Relaxed surfaces of W52Zr8Bi8K4Cs (P4/mmm)

Miller indices refer to the conventional cell with roughly a = 6.4 Å, c = 40.8 Å. A slab's termination, or an adsorbate's site, needn't be the most stable one. Unless it was free, the lattice is the bulk crystal's, which may come from another functional.

A (001) slab (8 Bi, 1 Cs, 4 K, 52 W and 8 Zr atoms, net moment 0.4 μB), relaxed in r2SCAN+rVV10 with the first 66 atoms held:
73
Lattice="6.3586 0 0 0 6.3586 0 0 0 53.7324" pbc="T T F"
Zr 0 0 13.468
Zr 3.179 0 13.463
Zr 0 3.179 13.463
Zr 3.179 3.179 13.468
W 1.59 1.59 15.332
W 4.769 1.59 15.332
W 1.59 4.769 15.332
W 4.769 4.769 15.332
W 0 0 16.83
W 3.179 0 16.83
W 0 3.179 16.83
W 3.179 3.179 16.83
W 1.59 1.59 18.447
W 4.769 1.59 18.447
W 1.59 4.769 18.447
W 4.769 4.769 18.447
W 0 0 19.988
W 3.179 0 19.987
W 0 3.179 19.987
W 3.179 3.179 19.988
W 1.59 1.59 21.577
W 4.769 1.59 21.577
W 1.59 4.769 21.577
W 4.769 4.769 21.577
W 0 0 23.146
W 3.179 0 23.146
W 0 3.179 23.146
W 3.179 3.179 23.146
W 1.59 1.59 24.722
W 4.769 1.59 24.722
W 1.59 4.769 24.722
W 4.769 4.769 24.722
W 0 0 26.298
W 3.179 0 26.298
W 0 3.179 26.298
W 3.179 3.179 26.298
W 1.59 1.59 27.867
W 4.769 1.59 27.867
W 1.59 4.769 27.867
W 4.769 4.769 27.867
W 0 0 29.456
W 3.179 0 29.456
W 0 3.179 29.456
W 3.179 3.179 29.456
W 1.59 1.59 30.996
W 4.769 1.59 30.996
W 1.59 4.769 30.996
W 4.769 4.769 30.996
W 0 0 32.613
W 3.179 0 32.614
W 0 3.179 32.614
W 3.179 3.179 32.613
W 1.59 1.59 34.111
W 4.769 1.59 34.111
W 1.59 4.769 34.111
W 4.769 4.769 34.111
Zr 0 0 35.976
Zr 3.179 0 35.981
Zr 0 3.179 35.981
Zr 3.179 3.179 35.976
Bi 1.59 1.59 38.329
Bi 4.769 1.59 38.329
Bi 1.59 4.769 38.329
Bi 4.769 4.769 38.329
K 3.179 0 41.253
K 0 3.179 41.253
K 3.179 0 8.213
K 0 3.179 8.213
Bi 1.59 1.59 11.111
Bi 4.768 1.59 11.111
Bi 1.59 4.768 11.111
Bi 4.768 4.768 11.111
Cs 0 0 45.236
